Relaxed point defects in Bi10Mo3O24 (C2)

Each is one defect in a periodic cell, named by the atoms that it adds and removes. Nearby atoms may have rearranged, and its site needn't be the most stable one. Unless it was free, the lattice is the bulk crystal's, which may come from another functional.

One interstitial Na atom (Bi20Mo6NaO48, charge -3), loosely relaxed in r2SCAN:
75
Lattice="-0.8753 5.6584 8.6854 -0.8753 -5.6584 8.6854 11.8669 2.8292 -0.0284" pbc="T T T"
O 2.439 0.579 0.877
O 10.194 1.966 1.712
O 5.051 1.422 2.658
Bi 0.685 -0.003 2.84
O 7.384 0.363 3.157
O 2.24 1.531 3.586
O 2.186 -1.32 3.759
Bi 6.773 2.4 3.906
O 11.403 1.258 4.265
O -0.31 1.152 4.396
Bi 4.099 -0.469 4.692
O 8.769 1.397 4.963
Bi 1.301 -2.849 5.11
O 8.853 4.395 5.076
Bi 1.412 2.787 5.215
O 3.595 -2.395 5.621
O 6.099 4.405 5.6
O 6.024 1.478 5.665
O 6.031 -1.404 5.773
Bi 10.363 2.771 5.78
O 3.562 3.272 5.775
Bi 7.693 -0.052 6.473
Bi 7.712 5.566 6.534
O 2.274 0.743 6.711
O 0.333 -1.234 6.983
Bi 5 -2.818 7.134
Bi 5.071 2.829 7.154
O -0.111 -3.909 7.461
O -0.2 1.342 7.561
O 9.67 0.801 7.786
O 9.988 6.405 7.822
O 8.528 -2.12 7.915
Mo 1.47 -0.202 7.97
O 8.38 3.411 8.134
Mo 2.215 5.372 8.159
O 2.843 -1.3 8.341
Mo -0.825 -2.797 8.628
Bi 4.703 0.206 8.609
O 6.89 1.203 8.641
Mo -0.686 2.634 8.73
O 3.294 4.047 8.682
O 6.802 7.242 9.055
O 0.645 3.691 9.181
Mo 8.063 -2.885 9.453
O 0.349 -1.698 9.481
O 1.403 0.762 9.534
Mo 7.879 2.454 9.544
O 10.424 -0.941 9.93
O 10.511 4.802 10.187
O 9.424 2.056 10.342
Bi 5.242 5.474 10.285
O 6.901 3.718 10.388
O 7.304 -1.711 10.528
Bi 2.809 2.325 10.832
Bi 2.485 -2.851 10.877
Na 5.677 -0.348 11.257
O 7.144 1.262 11.293
Bi -0.232 -0.015 11.513
O 4.14 4.17 11.658
O 3.993 -1.642 11.881
O 4.282 1.31 12.048
Bi 8.861 0.142 12.2
Bi 8.833 5.594 12.201
O 1.325 1.474 12.254
O 1.334 -1.424 12.369
Bi 6.048 2.566 12.761
O -1.273 1.236 13.086
O 10.533 1.37 13.079
Bi 3.288 -0.387 13.461
O 8.069 4.292 13.834
O 7.893 1.403 13.851
O 5.281 1.463 14.597
Bi 9.606 2.813 14.605
O 0.298 -0.696 15.453
O 2.522 0.862 16.179

One interstitial Na atom (Bi20Mo6NaO48, charge -2, atomic moments summing to 0.9 μB), loosely relaxed in r2SCAN:
75
Lattice="-0.8753 5.6584 8.6854 -0.8753 -5.6584 8.6854 11.8669 2.8292 -0.0284" pbc="T T T"
Mo 9.242 2.295 0.559
O 2.361 0.771 0.779
O 10.616 1.519 1.605
O 8.493 3.207 2.013
O 5.161 1.677 2.494
Bi 0.655 -0.056 2.801
O 7.436 0.48 3.079
O 2.299 -1.45 3.62
O 2.145 1.503 3.595
Bi 6.99 2.533 3.73
O 11.386 4.013 4.288
O -0.366 -1.575 4.367
Bi 4.133 -0.384 4.674
O 8.845 1.515 4.907
Bi 1.341 -2.85 5.099
Bi 1.323 2.845 5.162
O 8.841 4.327 5.18
O 3.56 3.19 5.485
O 6.044 1.466 5.57
O 3.503 -2.139 5.846
O 5.956 -1.292 5.821
Bi 10.399 2.86 5.855
O 5.846 4.438 5.983
Bi 7.655 0.004 6.336
Bi 7.627 5.652 6.61
O 0.937 -0.76 6.782
Bi 4.934 2.709 6.956
O 3.289 0.76 7.118
Bi 5.024 -2.753 7.188
O -0.204 -3.805 7.255
O -0.484 2.023 7.385
O 9.578 6.774 7.848
O 8.571 3.567 7.921
O 8.253 -2.083 7.966
Mo 2.121 -0.254 8.009
O 9.672 0.87 7.997
Mo 2.156 5.542 8.064
Mo -0.837 -2.92 8.641
O 3.2 4.209 8.577
O 3.106 -1.586 8.705
O 6.905 1.353 8.671
Mo 10.868 5.777 8.76
O 7.003 6.74 8.85
O 1.448 0.715 9.307
Mo 7.945 2.664 9.302
O 0.429 3.84 9.318
O 0.385 -1.878 9.379
Na 8.014 -0.455 9.546
O 10.353 -1.149 9.874
Bi 4.973 0.007 10.049
O 10.387 4.601 10.001
O 6.843 3.742 10.169
Bi 5.26 5.633 10.196
O 9.081 2.014 10.496
Bi 2.437 -2.825 10.88
Bi 2.626 2.628 10.867
Bi -0.331 -0.005 11.449
O 6.453 0.586 11.551
O 4.143 4.316 11.607
O 3.966 -1.231 11.657
O 1.152 1.502 12.097
Bi 8.906 5.662 12.167
Bi 8.784 -0.027 12.343
O 3.88 1.669 12.324
O 1.237 -1.348 12.388
Bi 5.903 2.419 12.672
O 10.538 4.006 12.974
O 10.48 1.269 13.064
Bi 3.196 -0.284 13.433
O 7.853 1.428 13.715
O 8.017 4.358 13.786
Bi 9.497 2.808 14.509
O 5.239 1.524 14.576
O 0.225 -0.638 15.415
O 2.438 1.02 16.027

One interstitial Na atom (Bi20Mo6NaO48, atomic moments summing to 0.9 μB), loosely relaxed in r2SCAN:
75
Lattice="-0.8753 5.6584 8.6854 -0.8753 -5.6584 8.6854 11.8669 2.8292 -0.0284" pbc="T T T"
Mo 8.817 2.414 0.62
O 2.48 0.816 0.732
O 9.802 2.206 2.104
O 5.043 1.475 2.727
Bi 0.571 0 2.839
O 7.439 0.454 3.007
O 2.21 -1.399 3.613
O 2.088 1.494 3.566
Bi 6.911 2.424 3.819
O -0.417 -1.525 4.368
O -0.437 1.213 4.398
Bi 4.136 -0.434 4.674
O 8.803 1.447 4.975
Bi 1.317 -2.827 5.124
Bi 1.306 2.842 5.188
O 8.856 4.321 5.195
O 3.568 -2.361 5.619
O 6.016 1.414 5.594
O 3.581 3.228 5.578
O 5.981 -1.366 5.77
Bi 10.392 2.824 5.88
O 5.912 4.352 6.032
Bi 7.653 -0.107 6.383
Bi 7.623 5.622 6.584
O 1.05 -0.682 6.753
Bi 4.962 2.65 7.026
Bi 5.009 -2.916 7.052
O 3.435 0.697 7.183
O -0.533 2.074 7.25
O -0.2 -3.771 7.263
O 8.283 -2.055 7.948
Mo 2.218 -0.291 8.037
O 9.768 0.978 8.037
O 8.587 3.694 7.998
Mo 2.189 5.481 8.044
O 9.467 6.792 8.319
Mo -0.716 -2.798 8.639
O 3.226 -1.647 8.64
O 3.158 4.101 8.6
O 6.997 1.326 8.682
Mo 10.916 5.787 8.686
O 6.712 6.78 8.698
O 0.394 4.006 9.175
O 0.575 -1.749 9.265
Mo 7.943 2.705 9.318
O 1.674 0.76 9.354
Na 8.273 -0.347 9.509
O 10.524 -0.927 9.961
O 6.604 -2.111 10.12
O 10.601 4.767 10.088
O 6.74 3.699 10.157
Bi 5.174 5.575 10.213
Bi 5.151 -0.248 10.304
O 9.079 2.145 10.545
Bi 2.471 2.723 10.841
Bi 2.427 -2.946 10.874
Bi -0.257 0.002 11.524
O 4.151 1.432 11.466
O 6.622 0.462 11.628
O 4.108 4.181 11.659
O 4.121 -1.442 11.767
O 1.271 1.481 12.222
Bi 8.856 5.713 12.181
O 1.321 -1.386 12.387
Bi 8.86 -0.014 12.394
Bi 5.951 2.392 12.565
O -1.288 1.2 13.042
O -1.306 -1.52 13.105
Bi 3.23 -0.42 13.465
O 7.911 1.451 13.733
O 8.029 4.331 13.763
O 5.12 1.392 14.317
Bi 9.535 2.862 14.543
O 0.265 -0.616 15.366
O 2.556 0.853 15.969

One interstitial Li atom (Bi20LiMo6O48, charge +1), loosely relaxed in r2SCAN:
75
Lattice="-0.8753 5.6584 8.6854 -0.8753 -5.6584 8.6854 11.8669 2.8292 -0.0284" pbc="T T T"
O 2.508 0.712 0.734
Mo 8.398 2.329 0.85
O 9.874 2.122 1.831
O 7.603 0.894 2.611
Bi 0.641 -0.02 2.892
O 5.009 1.435 2.928
O 2.099 1.501 3.556
O 2.202 -1.38 3.695
Bi 6.808 2.504 4.012
O 11.4 1.297 4.332
O -0.418 1.205 4.365
Bi 4.152 -0.409 4.79
O 8.709 1.389 5.019
Bi 1.281 2.842 5.148
O 8.848 4.294 5.053
Bi 1.297 -2.838 5.159
O 3.573 -2.419 5.597
O 3.59 3.236 5.585
O 6.018 1.331 5.723
O 5.963 -1.355 5.923
Bi 10.376 2.834 5.853
O 5.955 4.307 6.009
Bi 7.666 -0.081 6.51
Bi 7.678 5.554 6.502
O 1.016 -0.76 6.802
Bi 4.964 -2.973 7.046
Bi 4.921 2.682 7.103
O -0.364 -3.665 7.218
O 3.297 0.809 7.23
O -0.299 1.811 7.278
O 8.524 3.686 7.981
O 9.974 6.839 8.045
Mo 2.138 -0.241 8.081
O 9.722 1.156 8.094
Mo 2.216 5.387 8.059
O 8.155 -2.331 8.215
Mo -0.821 -2.723 8.634
O 3.296 4.058 8.599
O 6.748 6.628 8.638
O 3.197 -1.552 8.65
O 6.94 1.349 8.748
Mo -0.695 2.843 8.659
Li 9.972 -2.689 8.918
O 0.694 3.806 9.215
O 0.516 -1.788 9.347
Mo 7.924 2.704 9.342
O 1.585 0.777 9.45
O 10.458 -1.049 9.82
O 10.571 4.805 10.043
O 6.725 3.738 10.179
O 6.354 -2.212 10.3
Bi 5.138 -0.132 10.308
Bi 5.098 5.57 10.297
O 9.044 2.222 10.627
Bi 2.459 -2.929 10.896
Bi 2.467 2.732 10.887
Bi -0.245 0.027 11.44
O 4.174 1.462 11.461
O 4.096 -1.409 11.734
O 6.571 0.412 11.726
O 4.188 4.231 11.788
Bi 8.818 -0.005 12.177
O 1.268 1.484 12.245
Bi 8.841 5.678 12.215
O 1.355 -1.393 12.334
Bi 6.014 2.39 12.612
O 10.547 4.06 12.93
O -1.294 -1.524 12.994
Bi 3.203 -0.425 13.442
O 7.952 1.432 13.624
O 7.943 4.313 13.771
O 5.162 1.385 14.343
Bi 9.551 2.804 14.398
O 0.22 -0.675 15.422
O 2.515 0.798 15.935

One interstitial Li atom (Bi20LiMo6O48, charge -1, atomic moments summing to 1.8 μB), loosely relaxed in r2SCAN:
75
Lattice="-0.8753 5.6584 8.6854 -0.8753 -5.6584 8.6854 11.8669 2.8292 -0.0284" pbc="T T T"
Mo 8.96 2.434 0.575
O 2.441 0.817 0.684
O 9.941 2.092 2.029
O 5.115 1.414 2.604
Bi 0.618 -0.008 2.844
O 7.481 0.352 3.024
O 2.237 -1.375 3.636
O 2.16 1.498 3.576
Bi 6.904 2.372 3.723
O -0.351 -1.524 4.33
O -0.406 1.217 4.356
Bi 4.155 -0.403 4.662
O 8.864 1.477 4.904
Bi 1.33 -2.818 5.142
Bi 1.334 2.859 5.165
O 8.917 4.367 5.184
O 6.035 1.46 5.539
O 3.583 -2.305 5.641
O 3.578 3.322 5.672
O 5.988 -1.291 5.843
Bi 10.396 2.848 5.819
O 5.945 4.372 5.894
Bi 7.676 -0.065 6.409
Bi 7.637 5.58 6.553
O 1.068 -0.661 6.793
Bi 5.073 2.722 7.007
Bi 5.042 -2.895 7.05
O -0.493 -3.516 7.225
O 3.478 0.775 7.18
O -0.488 2.036 7.253
O 8.388 -1.994 7.87
O 8.092 3.59 7.897
Mo 2.261 -0.212 8.022
Mo 2.232 5.495 8.042
O 9.526 6.804 8.206
O 9.636 1.322 8.255
O 3.2 4.125 8.644
O 3.189 -1.594 8.655
Mo 10.932 0.161 8.677
Mo 10.929 5.76 8.669
O 6.791 6.875 8.723
O 7.037 0.89 8.926
Li 8.17 -0.617 9.313
Mo 7.975 2.491 9.337
O 0.407 3.923 9.266
O 0.434 -1.834 9.437
O 1.65 0.788 9.351
O 10.203 -0.9 9.897
O 10.482 4.709 10
O 6.898 -1.948 10.114
O 6.488 3.316 10.164
Bi 5.308 5.369 10.184
Bi 5.286 -0.212 10.267
O 8.994 2.265 10.802
Bi 2.483 2.704 10.835
Bi 2.495 -2.941 10.851
O 4.15 1.409 11.443
Bi -0.309 -0.018 11.557
O 4.13 -1.517 11.739
O 4.123 4.177 11.673
O 6.522 0.368 11.856
O 1.249 1.515 12.223
Bi 8.89 5.67 12.176
Bi 8.827 0.068 12.317
O 1.342 -1.384 12.365
Bi 5.973 2.405 12.516
O -1.271 -1.514 13.099
O -1.274 1.222 13.083
Bi 3.287 -0.402 13.393
O 7.939 1.498 13.73
O 8.023 4.352 13.772
O 5.105 1.438 14.335
Bi 9.484 2.896 14.576
O 0.244 -0.593 15.421
O 2.575 0.878 15.952

One interstitial Li atom (Bi20LiMo6O48, charge -3), loosely relaxed in r2SCAN:
75
Lattice="-0.8753 5.6584 8.6854 -0.8753 -5.6584 8.6854 11.8669 2.8292 -0.0284" pbc="T T T"
O 2.478 0.609 0.846
O 10.076 2.05 1.792
O 5.068 1.456 2.705
Bi 0.703 0.011 2.817
O 7.411 0.378 3.14
O 2.234 1.561 3.528
O 2.197 -1.307 3.748
Bi 6.794 2.46 3.93
O 11.42 1.252 4.251
O -0.283 1.142 4.387
Bi 4.114 -0.457 4.707
O 8.803 1.387 4.965
Bi 1.305 -2.84 5.103
O 8.869 4.373 5.095
Bi 1.429 2.793 5.18
O 3.601 -2.39 5.613
O 6.13 4.365 5.636
O 6.049 1.46 5.671
O 3.605 3.236 5.72
O 6.046 -1.419 5.754
Bi 10.401 2.761 5.766
Bi 7.702 -0.074 6.457
Bi 7.728 5.569 6.529
O 2.309 0.75 6.707
O 0.372 -1.229 6.98
Bi 5.012 -2.825 7.119
Bi 5.05 2.768 7.165
O -0.147 -3.901 7.438
O -0.172 1.356 7.545
O 9.684 0.86 7.849
O 9.997 6.405 7.849
O 8.462 -2.08 7.97
Mo 1.504 -0.19 7.964
Mo 2.233 5.37 8.138
O 8.394 3.453 8.218
O 2.87 -1.294 8.355
Mo -0.813 -2.79 8.637
O 6.926 1.175 8.614
Bi 4.77 0.132 8.665
Mo -0.66 2.634 8.729
O 3.294 4.03 8.659
O 6.749 7.238 9.039
O 0.658 3.71 9.185
Mo 7.949 -2.841 9.492
O 0.375 -1.702 9.484
O 1.422 0.781 9.523
Mo 7.841 2.44 9.545
O 10.436 -0.926 9.942
O 10.543 4.796 10.187
Bi 5.228 5.5 10.307
O 6.765 3.611 10.392
O 7.105 -1.682 10.528
O 9.309 2.064 10.488
Bi 2.787 2.35 10.834
Bi 2.547 -2.796 10.876
Li 5.525 -0.191 11.24
O 6.977 1.064 11.309
Bi -0.223 -0.022 11.516
O 4.128 4.182 11.671
O 4.128 -1.542 11.834
O 4.274 1.286 11.998
Bi 8.809 0.115 12.181
O 1.326 1.488 12.243
Bi 8.83 5.607 12.194
O 1.396 -1.401 12.354
Bi 6.037 2.515 12.719
O -1.311 -1.483 13.082
O -1.243 1.219 13.086
Bi 3.36 -0.383 13.468
O 7.912 1.397 13.821
O 8.096 4.284 13.825
O 5.272 1.425 14.561
Bi 9.634 2.8 14.582
O 0.304 -0.695 15.439
O 2.548 0.836 16.137

One interstitial Li atom (Bi20LiMo6O48, charge -2, atomic moments summing to 2.7 μB), loosely relaxed in r2SCAN:
75
Lattice="-0.8753 5.6584 8.6854 -0.8753 -5.6584 8.6854 11.8669 2.8292 -0.0284" pbc="T T T"
Mo 8.945 2.33 0.485
O 2.426 0.819 0.668
O 9.924 2.078 2.077
O 5.13 1.401 2.579
Bi 0.585 -0.029 2.824
O 7.498 0.343 2.989
O 2.231 -1.377 3.63
O 2.164 1.491 3.562
Bi 6.928 2.383 3.661
O -0.331 -1.506 4.317
O -0.401 1.224 4.336
Bi 4.162 -0.397 4.679
O 8.878 1.486 4.893
Bi 1.326 -2.813 5.139
Bi 1.344 2.86 5.14
O 8.922 4.373 5.192
O 6.042 1.45 5.517
O 3.58 -2.297 5.662
O 3.584 3.327 5.669
Bi 10.405 2.868 5.802
O 5.973 -1.271 5.894
O 5.959 4.376 5.867
Bi 7.695 -0.076 6.412
Bi 7.621 5.596 6.566
O 1.07 -0.651 6.794
Bi 5.101 2.716 6.968
Bi 5.036 -2.903 7.079
O -0.564 -3.421 7.205
O 3.484 0.771 7.179
O -0.484 2.056 7.21
O 8.405 -1.974 7.845
O 7.985 3.603 7.922
Mo 2.265 -0.21 8.027
Mo 2.224 5.481 8.044
O 9.724 1.512 8.284
O 9.54 6.77 8.251
O 3.201 -1.588 8.66
Mo 10.936 0.259 8.673
O 3.196 4.119 8.655
Mo 10.962 5.736 8.67
O 6.713 6.745 8.71
O 7.147 0.828 8.957
O 1.655 0.808 9.339
O 0.437 3.908 9.274
O 0.495 -1.82 9.418
Li 8.184 -0.733 9.359
Mo 7.98 2.49 9.362
O 10.169 -0.785 9.881
O 10.514 4.65 9.975
O 6.815 -1.976 10.143
Bi 5.354 -0.275 10.239
O 6.433 3.243 10.192
Bi 5.314 5.339 10.157
Bi 2.498 -2.955 10.854
O 8.976 2.307 10.852
Bi 2.501 2.694 10.863
O 4.127 1.388 11.516
Bi -0.333 -0.017 11.593
O 4.151 -1.54 11.73
O 4.132 4.161 11.712
O 6.522 0.369 11.868
Bi 8.886 5.745 12.124
O 1.24 1.516 12.233
Bi 8.823 0.084 12.33
O 1.355 -1.384 12.351
Bi 5.934 2.403 12.501
O -1.263 -1.515 13.099
O -1.266 1.233 13.107
Bi 3.306 -0.395 13.365
O 7.942 1.508 13.744
O 7.993 4.363 13.741
O 5.092 1.438 14.36
Bi 9.421 2.948 14.593
O 0.231 -0.604 15.428
O 2.566 0.868 15.955

One interstitial Li atom (Bi20LiMo6O48, atomic moments summing to 0.9 μB), loosely relaxed in r2SCAN:
75
Lattice="-0.8753 5.6584 8.6854 -0.8753 -5.6584 8.6854 11.8669 2.8292 -0.0284" pbc="T T T"
Mo 8.973 2.504 0.581
O 2.43 0.809 0.677
O 10.017 2.009 1.932
O 5.095 1.413 2.651
Bi 0.623 0.004 2.841
O 7.46 0.341 3.059
O 2.221 -1.375 3.634
O 2.155 1.499 3.572
Bi 6.851 2.358 3.781
O -0.388 -1.52 4.324
O -0.428 1.215 4.35
Bi 4.12 -0.405 4.673
O 8.828 1.453 4.929
Bi 1.299 -2.821 5.129
Bi 1.33 2.863 5.153
O 8.903 4.352 5.172
O 3.565 -2.326 5.618
O 6.028 1.438 5.568
O 3.563 3.314 5.665
Bi 10.414 2.836 5.816
O 5.95 4.32 5.849
O 5.978 -1.299 5.856
Bi 7.666 -0.027 6.371
Bi 7.646 5.52 6.529
O 1.057 -0.648 6.765
Bi 4.989 -2.907 7.033
Bi 5.031 2.723 7.03
O -0.475 -3.521 7.218
O 3.462 0.78 7.181
O -0.471 1.996 7.26
O 8.576 -2.018 7.938
O 8.092 3.576 7.884
Mo 2.238 -0.213 8.017
Mo 2.216 5.48 8.042
O 9.565 6.805 8.135
O 9.636 1.268 8.291
O 3.188 -1.588 8.628
O 3.209 4.12 8.644
Mo 10.98 0.154 8.677
Mo 10.944 5.757 8.651
O 6.894 6.957 8.784
O 7.006 0.906 8.917
O 0.436 3.907 9.245
Li 8.265 -0.491 9.288
O 0.48 -1.79 9.382
O 1.652 0.795 9.352
Mo 7.946 2.507 9.352
O 10.285 -0.896 9.932
O 10.467 4.725 9.988
O 7.099 -1.915 10.117
O 6.432 3.314 10.156
Bi 5.265 5.327 10.245
Bi 5.213 -0.098 10.302
O 8.946 2.293 10.832
Bi 2.439 2.711 10.825
Bi 2.483 -2.935 10.853
O 4.135 1.428 11.44
Bi -0.315 -0.01 11.542
O 4.129 -1.504 11.722
O 4.104 4.173 11.684
O 6.519 0.385 11.858
O 1.226 1.514 12.208
Bi 8.878 5.637 12.187
Bi 8.833 0.069 12.319
O 1.334 -1.385 12.351
Bi 6.007 2.414 12.586
O -1.287 -1.502 13.093
O -1.287 1.232 13.067
Bi 3.274 -0.412 13.394
O 7.926 1.473 13.753
O 7.998 4.322 13.776
O 5.097 1.421 14.345
Bi 9.507 2.882 14.568
O 0.23 -0.607 15.415
O 2.558 0.865 15.946

One interstitial C atom (Bi20CMo6O48, charge +2), loosely relaxed in r2SCAN:
75
Lattice="-0.8753 5.6584 8.6854 -0.8753 -5.6584 8.6854 11.8669 2.8292 -0.0284" pbc="T T T"
O 2.508 0.88 0.799
O 9.881 2.094 1.912
Bi 0.427 -0.508 2.539
O 5.023 1.511 2.647
O 7.374 0.429 3.075
O 1.847 1.23 3.446
O 2.161 -1.531 3.54
Bi 6.79 2.382 3.893
O -0.219 1.076 4.153
O 11.371 1.248 4.223
C 0.95 1.638 4.247
Bi 4.102 -0.508 4.695
Bi 1.242 -2.907 5.147
O 8.73 1.402 5.067
O 8.976 4.358 5.123
O 3.581 3.134 5.423
O 5.995 -1.364 5.628
O 5.953 1.357 5.631
Bi 1.315 3.426 5.647
O 3.527 -2.384 5.708
O 5.944 4.255 5.896
Bi 10.216 2.785 6.041
Bi 7.611 -0.09 6.437
Bi 7.648 5.551 6.5
O 1.034 -0.759 6.823
Bi 4.896 2.676 6.986
Bi 5.056 -2.832 7.085
O -0.499 -3.635 7.247
O -0.484 1.918 7.173
O 3.492 0.534 7.286
O 8.679 3.572 7.797
O 8.38 -2.171 7.886
Mo 2.202 -0.394 8.091
O 9.626 1.188 8.127
Mo 2.363 5.755 8.065
O 9.403 6.608 8.087
O 2.981 4.124 8.357
O 0.268 4.29 8.54
Mo 10.943 5.824 8.484
Mo 10.925 0.059 8.684
O 6.928 1.31 8.718
O 3.134 -1.795 8.811
O 6.792 6.872 8.775
Mo 8.026 2.613 9.215
Mo 7.862 -3.113 9.293
O 0.43 -1.848 9.372
O 1.622 0.67 9.37
O 10.368 -1.011 9.95
O 6.888 3.767 9.914
O 6.718 -2.04 10.142
O -0.984 2.307 10.151
Bi 5.161 5.518 10.248
Bi 5.206 -0.108 10.29
O 9.03 2.212 10.628
Bi 2.452 -2.843 10.824
Bi 2.433 2.65 10.83
Bi -0.288 0.02 11.533
O 4.123 1.418 11.494
O 4.043 4.153 11.629
O 4.077 -1.398 11.65
O 6.555 0.425 11.787
Bi 8.766 0.12 12.228
Bi 8.79 5.629 12.175
O 1.31 1.427 12.267
O 1.275 -1.308 12.466
Bi 5.974 2.462 12.657
O 10.52 4.08 13.002
O 10.517 1.387 13.112
Bi 3.244 -0.379 13.363
O 7.864 1.488 13.714
O 7.956 4.309 13.78
O 5.117 1.448 14.366
Bi 9.458 2.916 14.565
O 0.717 0.273 15.161
O 3.017 0.976 16.528

One interstitial C atom (Bi20CMo6O48, charge +4), loosely relaxed in r2SCAN:
75
Lattice="-0.8753 5.6584 8.6854 -0.8753 -5.6584 8.6854 11.8669 2.8292 -0.0284" pbc="T T T"
O 2.417 0.68 0.676
Mo 8.819 2.551 0.716
O 9.949 2.165 2.028
O 4.933 1.214 2.702
Bi 0.579 0.02 2.795
O 7.341 0.129 3.146
O 2.194 -1.439 3.618
O 2.123 1.453 3.577
Bi 6.694 2.09 3.831
O 11.319 4.099 4.284
O -0.418 -1.509 4.38
Bi 4.072 -0.543 4.596
O 8.492 4.363 4.683
O 8.791 1.324 5.04
Bi 1.33 -2.861 5.13
Bi 1.448 2.896 5.125
O 6.326 4.621 5.116
O 3.713 3.355 5.497
O 3.614 -2.464 5.609
O 6.102 -1.421 5.78
O 5.973 1.335 5.758
Bi 10.533 2.726 5.815
O 1.012 -0.538 6.605
Bi 7.712 -0.002 6.562
Bi 7.882 5.869 6.844
Bi 4.773 2.583 7.084
Bi 4.956 -2.896 7.152
O -0.556 1.932 7.217
O -0.43 -3.724 7.305
O 3.224 1.035 7.258
Mo 2.006 -0.099 8.032
O 8.51 3.621 8.017
Mo 2.259 5.45 8.007
O 9.697 1.143 8.1
O 9.58 6.774 8.135
O 8.503 -2.008 8.152
O 3.194 4.021 8.562
Mo 10.979 5.709 8.628
Mo -0.813 -2.686 8.669
O 3.205 -1.258 8.707
O 6.98 1.203 8.742
O 6.982 6.79 8.737
O 0.582 -1.63 9.014
O 0.475 3.916 9.027
O 1.297 0.929 9.263
Mo 7.968 2.567 9.328
Bi 5.02 -0.341 10.145
O 10.57 4.826 10.104
O 6.626 -2.252 10.216
O 10.67 -0.687 10.174
O 6.753 3.533 10.193
Bi 5.18 5.265 10.241
O 9.113 2.144 10.657
Bi 2.408 -3.075 10.762
Bi 2.393 2.674 10.762
O 3.825 1.068 11.193
Bi -0.321 0.065 11.428
O 4.035 -1.636 11.528
O 4.102 3.985 11.658
O 6.385 -0.03 11.993
Bi 9.122 0.099 12.083
O 1.368 -1.419 12.2
O 1.268 1.439 12.243
Bi 8.849 5.637 12.219
O -1.199 -1.488 13.016
C 6.45 -0.798 13.019
Bi 3.121 -0.292 13.029
O 10.548 4.085 12.991
Bi 6.306 2.826 13.071
O 8.026 1.388 13.827
O 7.958 4.167 13.836
Bi 9.706 2.829 14.575
O 5.434 1.573 14.679
O 0.392 -0.495 15.241
O 2.684 0.868 16.126

One interstitial C atom (Bi20CMo6O48), loosely relaxed in r2SCAN:
75
Lattice="-0.8753 5.6584 8.6854 -0.8753 -5.6584 8.6854 11.8669 2.8292 -0.0284" pbc="T T T"
O 2.568 0.753 0.701
O 9.95 2.253 1.913
Bi 0.621 0.047 2.771
O 5.07 1.425 2.807
O 7.46 0.426 3.071
O 2.232 -1.359 3.612
O 2.165 1.48 3.58
Bi 6.902 2.409 3.946
O -0.396 -1.483 4.294
O -0.398 1.252 4.307
Bi 4.141 -0.42 4.616
O 8.806 1.447 5
Bi 1.275 -2.807 5.12
Bi 1.288 2.868 5.138
O 8.907 4.366 5.056
O 3.567 -2.353 5.579
O 6.045 1.435 5.7
O 3.606 3.305 5.666
Bi 10.421 2.859 5.822
O 6.038 4.348 5.787
O 5.977 -1.316 5.9
Bi 7.73 5.603 6.435
Bi 7.709 -0.093 6.499
O 2.509 0.613 6.767
Bi 4.973 -2.917 7.001
Bi 5.069 2.816 7.088
O 0.484 -1.181 7.178
O -0.324 -3.791 7.272
O -0.367 1.894 7.287
C 3.247 0.922 7.693
O 8.446 -2.111 7.897
O 8.498 3.591 7.898
O 9.725 1.079 8.011
Mo 2.238 5.415 8.022
O 9.686 6.733 8.102
Mo 1.77 -0.497 8.405
Mo -0.68 -2.607 8.519
O 3.155 -1.608 8.626
O 3.23 4.048 8.606
O 6.959 1.242 8.737
Mo -0.861 2.858 8.693
O 6.968 6.809 8.76
Mo 7.926 -3.091 9.283
Mo 7.948 2.621 9.286
O 0.482 3.865 9.278
O 1.294 0.835 9.54
O 0.677 -1.692 9.579
O 10.733 -0.704 9.909
O 10.449 4.74 10.047
O 6.68 -2.092 10.075
O 6.75 3.645 10.128
Bi 5.169 -0.143 10.252
Bi 5.214 5.547 10.281
O 9.094 2.18 10.556
Bi 2.411 2.718 10.81
Bi 2.473 -2.95 10.883
O 4.164 1.46 11.369
Bi -0.252 0.028 11.5
O 4.136 4.198 11.642
O 4.131 -1.44 11.671
O 6.572 0.44 11.693
Bi 8.881 0.025 12.167
O 1.258 1.518 12.248
Bi 8.854 5.675 12.206
O 1.37 -1.378 12.362
Bi 6.008 2.394 12.557
O -1.312 -1.522 13.045
O -1.291 1.247 13.058
Bi 3.281 -0.415 13.401
O 7.924 1.464 13.626
O 8.026 4.34 13.791
O 5.153 1.434 14.311
Bi 9.537 2.844 14.535
O 0.209 -0.68 15.432
O 2.566 0.769 15.868
